Relaxed surfaces of Hf3ZrN4 (P63/mmc)

Miller indices refer to the conventional cell with roughly a = 3.2 Å, c = 21.3 Å. A slab's termination, or an adsorbate's site, needn't be the most stable one. Unless it was free, the lattice is the bulk crystal's, which may come from another functional.

A (10-11) slab (24 Hf, 32 N and 8 Zr atoms), relaxed in r2SCAN with the first 42 atoms held:
64
Lattice="3.1943 0 0 1.5971 21.4234 0 0 0 30.8159" pbc="T T F"
N 1.597 0.494 11.83
Zr 1.597 15.204 11.886
Hf 3.194 9.819 12.115
N 1.597 19.144 12.399
N 3.194 13.658 12.615
Hf 3.194 1.652 12.911
N 1.597 8.372 12.856
N 3.194 16.513 12.986
Hf 1.597 12.304 13.368
Hf 3.194 20.352 13.486
Hf 3.194 6.976 13.604
N 1.597 2.767 13.986
N 3.194 10.908 14.116
Hf 1.597 17.628 14.061
N 1.597 5.623 14.358
N 3.194 0.137 14.573
Zr 3.194 14.847 14.629
Hf 1.597 9.461 14.858
Zr 3.194 4.076 15.086
N 3.194 18.786 15.142
N 1.597 13.3 15.358
N 3.194 8.015 15.599
Hf 1.597 1.295 15.654
N 1.597 16.156 15.73
Hf 3.194 11.947 16.111
Hf 1.597 19.995 16.229
Hf 1.597 6.619 16.347
N 3.194 2.41 16.729
Hf 3.194 17.271 16.805
N 1.597 10.551 16.859
N 3.194 5.265 17.101
N 3.194 21.203 17.317
Zr 1.597 14.49 17.372
Hf 3.194 9.104 17.601
Zr 1.597 3.719 17.83
N 1.597 18.429 17.885
N 3.194 12.943 18.101
N 1.597 7.658 18.343
Hf 3.194 0.937 18.397
Hf 1.597 11.59 18.855
Hf 3.194 19.637 18.973
Hf 3.194 6.262 19.091
N 3.194 17.152 7.862
Hf 1.597 18.188 8.622
Zr 3.194 15.54 9.258
N 3.194 19.567 9.697
N 1.597 13.978 9.813
N 1.597 16.858 10.255
Hf 3.194 12.705 10.694
Hf 1.597 20.64 10.863
N 1.597 11.215 11.295
Hf 3.194 17.987 11.361
N 1.597 2.035 19.497
N 3.194 10.228 19.683
N 1.597 4.917 19.873
N 1.597 20.748 20.126
Hf 1.597 8.707 20.236
Zr 3.194 3.362 20.536
Hf 1.597 0.613 21.071
N 3.194 7.356 21.129
Hf 1.597 5.875 21.755
N 3.194 1.674 22.203
N 3.194 4.572 22.582
Zr 1.597 3.035 23.076

A (10-12) slab (24 Hf, 32 N and 8 Zr atoms), relaxed in r2SCAN:
64
Lattice="3.1943 0 0 0 21.9527 0 0 0 30.3365" pbc="T T F"
N 0 16.586 7.891
Hf 1.597 17.524 8.773
Zr 0 14.869 9.133
N 1.597 13.262 9.497
N 0 18.752 9.986
Hf 0 11.919 10.193
N 1.597 16.033 10.267
N 1.597 10.402 10.633
Hf 1.597 19.682 11.21
Hf 0 8.969 11.313
Hf 0 16.985 11.488
N 1.597 7.418 11.662
Zr 1.597 14.236 11.754
N 0 12.619 12.181
Hf 0 5.987 12.32
N 0 20.815 12.279
N 1.597 18.09 12.628
N 1.597 4.508 12.721
Hf 1.597 11.215 12.849
N 0 15.37 13.001
Zr 0 2.903 13.324
N 0 9.72 13.3
Hf 1.597 0.003 13.388
Hf 1.597 8.234 13.88
Hf 0 19.134 13.869
Hf 1.597 16.367 14.202
N 0 6.654 14.296
Zr 0 13.567 14.433
N 0 0.951 14.679
Hf 1.597 5.182 14.926
N 1.597 11.965 14.941
N 1.597 20.288 14.931
N 0 3.712 15.396
Hf 0 10.496 15.41
N 0 17.343 15.405
N 1.597 14.727 15.658
Zr 1.597 2.111 15.903
N 1.597 9.024 16.04
Hf 0 21.264 16.134
Hf 0 7.444 16.456
Hf 1.597 18.497 16.467
Hf 0 15.675 16.949
N 1.597 5.958 17.037
Zr 1.597 12.775 17.013
N 1.597 0.308 17.335
Hf 0 4.463 17.487
N 0 11.17 17.615
N 0 19.541 17.709
Hf 1.597 9.691 18.016
N 1.597 16.816 18.058
N 1.597 3.059 18.155
Zr 0 1.442 18.583
N 0 8.26 18.674
Hf 1.597 20.646 18.848
Hf 1.597 6.709 19.024
Hf 0 17.948 19.127
N 0 5.276 19.703
Hf 1.597 3.758 20.144
N 0 21.598 20.07
N 1.597 18.878 20.35
N 0 2.416 20.839
Zr 1.597 0.809 21.204
Hf 0 20.107 21.564
N 1.597 21.044 22.445

A (10-13) slab (24 Hf, 32 N and 8 Zr atoms), relaxed in r2SCAN with the first 27 atoms held:
64
Lattice="3.1943 0 0 1.5971 22.8075 0 0 0 28.1241" pbc="T T F"
Zr 3.194 1.592 11.7
Hf 1.597 9.991 12.012
N 3.194 8.456 12.402
N 3.194 14.169 12.653
N 1.597 16.863 12.716
Hf 1.597 6.874 12.774
N 3.194 19.692 12.831
N 1.597 22.387 12.894
N 3.194 5.292 13.146
Hf 1.597 3.757 13.536
Zr 3.194 12.157 13.847
N 3.194 2.262 13.942
Hf 1.597 14.993 13.965
Hf 3.194 17.775 14.062
N 1.597 10.48 14.182
Hf 1.597 20.556 14.159
Zr 1.597 0.585 14.277
Hf 3.194 8.985 14.588
N 1.597 7.45 14.979
N 1.597 13.162 15.23
N 3.194 15.857 15.293
Hf 3.194 5.868 15.35
N 1.597 18.686 15.408
N 3.194 21.38 15.471
N 1.597 4.285 15.722
Hf 3.194 2.75 16.113
Zr 1.597 11.15 16.424
N 3.194 15.889 7.718
Hf 1.597 16.815 8.58
Zr 3.194 14.098 8.813
N 1.597 12.445 8.98
Hf 3.194 19.656 9.074
Hf 3.194 11.02 9.5
N 1.597 9.431 9.776
N 1.597 15.149 10.064
N 3.194 17.856 10.122
N 1.597 20.648 10.208
Hf 3.194 7.896 10.318
N 1.597 6.309 10.498
Hf 3.194 4.819 11.053
N 1.597 3.294 11.294
Zr 1.597 13.151 11.311
Hf 3.194 16.028 11.358
Hf 1.597 18.75 11.519
Hf 3.194 21.526 11.521
N 3.194 11.467 11.559
N 1.597 1.268 16.579
Hf 3.194 13.978 16.689
Hf 3.194 19.594 16.714
N 3.194 9.444 16.831
Hf 1.597 16.705 16.833
Zr 1.597 22.398 16.841
Hf 1.597 7.927 17.069
N 3.194 6.43 17.618
N 1.597 14.878 17.628
Hf 1.597 4.838 17.806
N 3.194 17.747 17.949
N 1.597 20.409 18.049
N 3.194 3.319 18.356
Hf 1.597 1.74 18.637
N 3.194 0.306 19.164
Zr 3.194 21.473 19.325
Hf 1.597 18.781 19.373
N 3.194 19.595 20.347
